Relaxed structures from a DFT study of a free-standing (010) film of 6 cation layers cut from polar orthorhombic (Pca21) HfO2; polar axis c, with 2 × (O replaced by 2 F) on each face per 26 Å² cell

They can include metastable forms, forms that only their symmetry keeps from distorting, and reference structures, such as a clean host or a free molecule. Many lattices were held, and may come from another functional. Learned potentials proposed many of the starting structures, and made any amorphous part.

A film (8 F, 12 Hf and 20 O atoms), relaxed in r2SCAN+rVV10:
40
Lattice="5.0381 0 0 0 5.2247 0 0 0 29" pbc="T T F"
F 2.046 3.551 7.015
F 4.565 4.31 7.015
F 2.529 1.025 7.215
F 0.009 1.612 7.215
Hf 3.563 2.714 8.125
Hf 1.044 5.148 8.125
O 0.004 3.614 9.303
O 2.523 4.249 9.303
O 0.344 0.977 9.665
O 2.863 1.66 9.666
Hf 1.339 2.717 10.667
Hf 3.858 5.145 10.667
O 3.027 3.43 11.696
O 0.508 4.432 11.696
O 2.986 0.793 12.266
O 0.467 1.844 12.266
Hf 1.269 0.147 13.313
Hf 3.789 2.491 13.313
O 0.023 3.807 14.339
O 2.542 4.056 14.339
O 0.023 1.195 14.661
O 2.542 1.443 14.661
Hf 1.27 2.759 15.687
Hf 3.789 5.103 15.687
O 2.986 3.406 16.734
O 0.467 4.457 16.734
O 3.029 0.818 17.304
O 0.509 1.82 17.304
Hf 1.341 0.104 18.332
Hf 3.861 2.534 18.332
O 0.347 3.59 19.334
O 2.866 4.273 19.334
O 0.007 1.002 19.697
O 2.526 1.637 19.697
Hf 3.566 0.103 20.875
Hf 1.048 2.537 20.875
F 2.532 3.639 21.784
F 0.013 4.226 21.783
F 2.05 0.941 21.985
F 4.569 1.699 21.984
